Relaxed surfaces of Pt4Si7 (Fd-3m)

Miller indices refer to the conventional cell with roughly a = 11.4 Å. A slab's termination, or an adsorbate's site, needn't be the most stable one. Unless it was free, the lattice is the bulk crystal's, which may come from another functional.

A (111) slab (16 Pt and 28 Si atoms), relaxed in PBEsol with the first 22 atoms held:
44
Lattice="8.0383 0 0 -4.0192 6.9614 0 0 0 25.7057" pbc="T T F"
Si 4.066 0.027 10.468
Si 7.991 0.027 10.468
Si 6.029 3.426 10.468
Pt 0 2.32 11.25
Pt 4.019 2.32 11.25
Pt -2.01 5.801 11.25
Pt 2.01 5.801 11.25
Si 2.01 1.214 12.032
Si 0.047 4.614 12.032
Si 3.972 4.614 12.032
Si -0.047 2.293 13.673
Si 4.066 2.293 13.673
Si -2.01 5.801 13.712
Si 2.01 5.855 13.673
Pt 2.01 1.16 14.532
Pt 6.029 1.16 14.532
Pt 0 4.641 14.532
Pt 4.019 4.641 14.532
Si 4.066 0.027 15.391
Si 7.991 0.027 15.391
Si 6.029 3.426 15.391
Si 2.01 3.481 15.352
Si 2.01 1.165 7.246
Si 0.004 4.638 7.246
Si 4.015 4.638 7.246
Si 6.029 1.16 7.301
Pt 2.01 3.481 7.888
Pt 0 0 7.983
Pt 4.019 0 7.983
Pt -2.01 3.481 7.983
Si 0.062 2.356 8.829
Si 3.957 2.356 8.829
Si 2.01 5.73 8.829
Si -2.01 5.801 8.813
Si 2.01 1.12 17.034
Si -0.035 4.661 17.034
Si 4.054 4.661 17.034
Pt 2.01 3.481 17.743
Pt -2.01 3.508 17.761
Pt -3.996 6.948 17.761
Pt -0.023 6.948 17.761
Si -0.049 2.292 18.386
Si 4.068 2.292 18.386
Si 2.01 5.858 18.386

A (331) slab (32 Pt and 56 Si atoms), relaxed in PBEsol with the first 32 atoms held:
88
Lattice="8.0383 0 0 4.0192 17.5191 0 0 0 25.2734" pbc="T T F"
Si 4.066 15.664 10.991
Si 7.991 15.664 10.991
Si 6.029 6.851 11.052
Pt 4.019 5.532 11.363
Pt 8.038 5.532 11.363
Pt 6.029 14.292 11.363
Pt 10.048 14.292 11.363
Si 2.01 4.214 11.674
Si 4.066 12.92 11.735
Si 7.991 12.92 11.735
Si 2.01 1.383 12.341
Si 6.029 1.448 12.326
Si 3.972 10.153 12.387
Si 8.085 10.153 12.387
Pt 0 0 12.667
Pt 4.019 0 12.667
Pt 2.01 8.76 12.667
Pt 6.029 8.76 12.667
Si 3.972 7.366 12.947
Si 8.085 7.366 12.947
Si 6.029 16.071 13.008
Si 10.048 16.136 12.993
Si 4.066 4.6 13.599
Si 7.991 4.6 13.599
Si 10.048 13.305 13.66
Pt 2.01 3.227 13.971
Pt 6.029 3.227 13.971
Pt 4.019 11.987 13.971
Pt 8.038 11.987 13.971
Si 4.066 1.855 14.343
Si 7.991 1.855 14.343
Si 6.029 10.668 14.282
Si 2.01 5.933 7.269
Si 6.029 5.949 7.267
Pt 3.992 4.585 7.567
Pt 8.066 4.585 7.567
Si 2.009 3.029 7.72
Si 6.029 3.336 7.918
Si 2.009 0.458 8.365
Si 4.003 9.199 8.547
Si 8.055 9.199 8.547
Pt 2.01 7.862 8.692
Pt 6.029 7.867 8.795
Pt 4.028 16.651 8.893
Pt 8.029 16.651 8.893
Si 10.048 15.29 9.02
Si 3.974 6.475 9.122
Si 8.083 6.475 9.122
Si 10.048 12.561 9.619
Si 4.021 3.687 9.79
Si 8.036 3.687 9.79
Si 6.029 12.423 9.848
Pt 2.009 2.321 10.134
Pt 6.028 2.344 10.093
Pt 3.984 11.105 10.055
Pt 8.074 11.106 10.055
Si 4.065 0.937 10.328
Si 7.992 0.937 10.328
Si 10.048 9.627 10.403
Si 6.029 9.718 10.411
Si 6.029 7.806 14.936
Si 2.01 7.92 14.967
Si 4.077 16.66 15.034
Si 7.98 16.66 15.034
Pt 4.02 6.436 15.203
Pt 8.037 6.436 15.203
Pt 10.048 15.268 15.241
Pt 6.029 15.257 15.263
Si 4.039 13.955 15.377
Si 8.018 13.954 15.377
Si 2.01 5.138 15.485
Si 6.029 5.051 15.596
Si 3.979 10.794 16.101
Si 8.079 10.794 16.101
Si 2.009 2.395 16.366
Pt 6.029 9.581 16.501
Pt 3.992 1.043 16.551
Pt 8.065 1.043 16.551
Pt 10.048 9.57 16.63
Si 10.048 17.29 16.662
Si 4.028 8.217 17.051
Si 8.029 8.217 17.051
Pt 2.009 4.441 17.716
Si 3.995 5.891 17.732
Si 8.061 5.891 17.731
Si 4.119 3.068 17.831
Si 7.938 3.068 17.831
Pt 6.028 4.532 17.868

A (110) slab (24 Pt and 42 Si atoms), relaxed in PBEsol with the first 22 atoms held:
66
Lattice="8.0383 0 0 0 11.3679 0 0 0 24.3149" pbc="T T F"
Pt 0 0 11.129
Pt 4.019 0 11.129
Si 2.01 1.355 11.129
Si 6.029 4.197 11.129
Si 2.01 4.263 11.129
Pt 0 5.684 11.129
Pt 4.019 5.684 11.129
Si 6.029 7.105 11.129
Si 2.01 7.171 11.129
Si 6.029 10.013 11.129
Si 4.066 1.421 13.092
Si 7.991 1.421 13.092
Pt 2.01 2.842 13.139
Pt 6.029 2.842 13.139
Pt 2.01 8.526 13.139
Pt 6.029 8.526 13.139
Si 0.047 9.947 13.092
Si 3.972 9.947 13.092
Si 4.066 4.263 13.186
Si 7.991 4.263 13.186
Si 0.047 7.105 13.186
Si 3.972 7.105 13.186
Si 2.01 1.555 7.019
Si 6.029 9.813 7.019
Si 2.01 4.299 7.077
Si 6.029 7.069 7.077
Pt 0 0 7.18
Pt 4.019 0 7.18
Si 6.029 1.328 7.261
Pt 0 5.684 7.267
Pt 4.019 5.684 7.267
Si 2.01 10.04 7.261
Pt 6.029 2.818 9.117
Si 4.064 4.239 9.071
Si 7.994 4.239 9.071
Si 0.045 7.129 9.071
Si 3.975 7.129 9.071
Pt 2.01 8.549 9.117
Si 4.029 1.425 9.151
Si 8.029 1.425 9.151
Pt 2.01 2.837 9.185
Pt 6.029 8.531 9.185
Si 0.01 9.943 9.151
Si 4.009 9.943 9.151
Pt 0 0 15.072
Pt 4.019 0 15.072
Si 2.01 1.358 15.068
Si 6.029 10.01 15.068
Si 6.029 1.459 15.153
Si 2.01 4.32 15.206
Pt 0 5.684 15.234
Pt 4.019 5.684 15.234
Si 6.029 7.048 15.206
Si 2.01 9.909 15.153
Si 4.1 3.908 16.836
Si 7.957 3.908 16.836
Si 0.081 7.46 16.836
Si 3.938 7.46 16.836
Pt 2.01 2.64 17.029
Pt 6.029 8.728 17.029
Pt 6.029 2.571 17.205
Pt 2.01 8.797 17.205
Si 0.03 1.205 17.361
Si 3.989 1.205 17.361
Si 4.049 10.163 17.361
Si 8.008 10.163 17.361

A (211) slab (40 Pt and 70 Si atoms), relaxed in PBEsol with the first 32 atoms held:
110
Lattice="8.0383 0 0 0 19.6898 0 0 0 25.8223" pbc="T T F"
Pt 2.01 6.563 11.805
Pt 6.029 6.563 11.805
Si 6.029 9.063 11.751
Si 2.01 13.947 11.805
Si 6.029 13.985 11.751
Pt 2.01 16.408 11.805
Pt 6.029 16.408 11.805
Si 2.01 18.869 11.805
Si 6.029 4.064 11.859
Si 6.029 18.831 11.859
Si 0.047 5.704 12.938
Si 3.972 5.704 12.938
Si 0.047 10.627 12.938
Si 3.972 10.627 12.938
Si 4.066 0.859 12.993
Si 7.991 0.859 12.993
Pt 0 3.282 12.965
Pt 4.019 3.282 12.965
Pt 0 13.127 12.965
Pt 4.019 13.127 12.965
Si 4.066 15.626 12.993
Si 7.991 15.626 12.993
Pt 2.01 0 14.126
Pt 6.029 0 14.126
Si 2.01 2.5 14.071
Si 2.01 7.422 14.071
Si 6.029 7.384 14.126
Pt 2.01 9.845 14.126
Pt 6.029 9.845 14.126
Si 6.029 12.306 14.126
Si 2.01 12.268 14.18
Si 2.01 17.19 14.18
Si 2.01 12.242 7.181
Si 6.029 7.413 7.319
Pt 2.01 9.816 7.335
Pt 6.029 9.808 7.286
Si 6.029 12.183 7.279
Si 2.01 7.406 7.358
Si 6.029 16.702 7.377
Pt 6.029 19.024 7.5
Pt 2.01 19.136 7.549
Si 4.058 13.551 7.784
Si 7.999 13.551 7.784
Si 4.074 9.079 8.325
Si 7.984 9.079 8.325
Si 0.005 4.084 8.43
Si 4.014 4.084 8.43
Pt 4.033 6.519 8.353
Pt 8.025 6.519 8.353
Si 0.04 18.317 8.397
Si 3.98 18.317 8.397
Pt 4.189 15.834 8.564
Pt 7.869 15.834 8.564
Si 2.01 0.786 9.415
Si 6.029 0.771 9.428
Pt 2.01 3.187 9.396
Pt 6.029 3.214 9.506
Si 2.01 5.643 9.544
Si 6.029 5.689 9.516
Pt 6.029 13.244 9.531
Si 2.01 15.484 9.466
Si 2.01 10.608 9.564
Pt 2.01 13.032 9.567
Pt 0.039 9.818 10.648
Pt 3.98 9.818 10.648
Si 4.127 12.268 10.597
Si 7.93 12.268 10.597
Si 4.068 17.107 10.616
Si 7.989 17.107 10.616
Pt 0.007 19.64 10.632
Pt 4.012 19.64 10.632
Si 0.059 2.424 10.671
Si 3.96 2.424 10.671
Si 0.037 7.398 10.652
Si 3.982 7.398 10.652
Si 4.064 4.166 15.24
Si 7.993 4.166 15.24
Pt 0.022 6.623 15.215
Pt 3.998 6.623 15.215
Si 4.066 18.806 15.179
Si 7.991 18.806 15.179
Si 0.049 9.068 15.312
Si 3.97 9.068 15.312
Si 0.06 13.969 15.328
Si 3.959 13.969 15.328
Pt 4.038 16.378 15.293
Pt 8.02 16.378 15.293
Si 6.029 1.085 16.297
Si 2.01 0.975 16.424
Pt 2.01 3.491 16.407
Pt 2.01 13.01 16.426
Pt 6.029 13.057 16.444
Pt 6.029 3.511 16.497
Si 6.029 10.603 16.494
Si 6.029 15.505 16.47
Si 2.01 5.939 16.846
Si 6.029 5.936 16.856
Pt 4.071 0.183 17.333
Pt 7.987 0.183 17.333
Si 4.803 17.538 17.348
Si 7.255 17.538 17.348
Si 0.036 12.089 17.388
Si 3.983 12.089 17.388
Si 0.005 2.59 17.46
Si 4.014 2.59 17.46
Pt 4.11 9.659 17.609
Pt 7.948 9.659 17.609
Si 4.047 7.214 17.663
Si 8.01 7.214 17.663
Si 2.01 9.678 18.399

A (511) slab (40 Pt and 70 Si atoms), relaxed in PBEsol with the first 40 atoms held:
110
Lattice="8.0383 0 0 -4.0192 20.8842 0 0 0 25.1588" pbc="T T F"
Si 6.029 8.913 10.601
Si -0.047 19.292 10.652
Si 4.066 19.292 10.652
Si 2.01 0.405 11.148
Si 6.029 0.387 11.212
Si 0.047 10.784 11.199
Si 3.972 10.784 11.199
Pt 2.01 6.575 11.486
Pt 6.029 6.575 11.486
Pt 0 17.017 11.486
Pt 4.019 17.017 11.486
Si 0.047 2.366 11.772
Si 3.972 2.366 11.772
Si 2.01 12.744 11.823
Si -2.01 12.763 11.759
Si 0.047 14.742 12.319
Si 3.972 14.742 12.319
Si 6.029 4.236 12.37
Pt 0 0 12.579
Pt 4.019 0 12.579
Pt -2.01 10.442 12.579
Pt 2.01 10.442 12.579
Si 0.047 6.143 12.84
Si 3.972 6.143 12.84
Si -2.01 16.648 12.789
Si 2.01 8.14 13.336
Si 6.029 8.122 13.4
Si 0.047 18.519 13.387
Si 3.972 18.519 13.387
Pt 0 3.867 13.673
Pt 4.019 3.867 13.673
Pt -2.01 14.31 13.673
Pt 2.01 14.31 13.673
Si -2.01 20.497 13.947
Si 0.047 10.101 13.96
Si 3.972 10.101 13.96
Si 2.01 20.479 14.011
Si -0.047 1.592 14.506
Si 4.066 1.592 14.506
Si -2.01 11.971 14.558
Pt 2.045 11.909 7.399
Si 1.905 18.21 7.406
Si 0.762 7.6 7.644
Si 3.314 7.543 7.691
Si 2.023 9.617 7.79
Si 3.897 19.57 7.824
Si 0.093 19.906 7.89
Si 5.226 1.138 8.042
Pt 1.931 15.952 8.342
Pt 3.976 5.348 8.422
Pt 0.027 5.459 8.389
Pt 7.472 0.965 8.465
Si -0.053 11.581 8.488
Si 4.122 11.593 8.519
Si -1.97 13.06 8.479
Pt -2.095 15.453 8.461
Si 0.041 3.145 8.938
Si 4.035 2.988 8.985
Si 1.973 13.606 8.99
Si -2.814 17.6 9.032
Pt -1.974 19.797 9.193
Pt 0.036 9.309 9.315
Pt 4.001 9.297 9.3
Si 6.034 4.951 9.522
Pt 2.014 19.686 9.51
Si 3.897 15.396 9.583
Si -0.061 15.476 9.57
Si 1.988 4.95 9.67
Si 3.976 7.028 10.184
Si 0.05 7.066 10.199
Si 1.976 17.404 10.219
Pt 2.004 2.624 10.301
Pt 6.06 2.682 10.481
Pt 0.009 13.145 10.46
Pt 3.983 13.129 10.476
Pt 0.003 7.714 14.715
Pt 4.025 7.711 14.717
Pt -1.99 18.204 14.669
Pt 1.989 18.236 14.834
Si 2.011 3.557 14.964
Si 0.033 13.868 14.958
Si 3.991 13.912 14.975
Si 1.992 15.926 15.512
Si 4.085 5.348 15.627
Si -0.06 5.356 15.622
Si -1.987 15.955 15.637
Pt 1.978 1.264 15.69
Pt 0.159 11.629 15.73
Pt 6.019 1.175 15.793
Pt 3.869 11.637 15.771
Si 6.035 7.194 16.138
Si 0.014 17.787 16.231
Si 4.028 17.995 16.179
Si 2.019 7.555 16.335
Si 0.19 9.339 16.707
Si 3.9 9.343 16.673
Pt 3.998 15.606 16.739
Pt -0.741 19.936 16.722
Pt 6.032 4.897 16.818
Pt 2.008 5.145 16.795
Pt 0.027 15.442 16.787
Si -3.007 19.982 17.17
Si 3.996 1.238 17.405
Si -0.001 1.303 17.414
Si 1.988 11.056 17.403
Si 3.312 13.378 17.412
Pt 6.055 8.984 17.514
Si 0.865 13.276 17.453
Si 2.025 2.855 17.664
Si 5.96 2.674 17.795
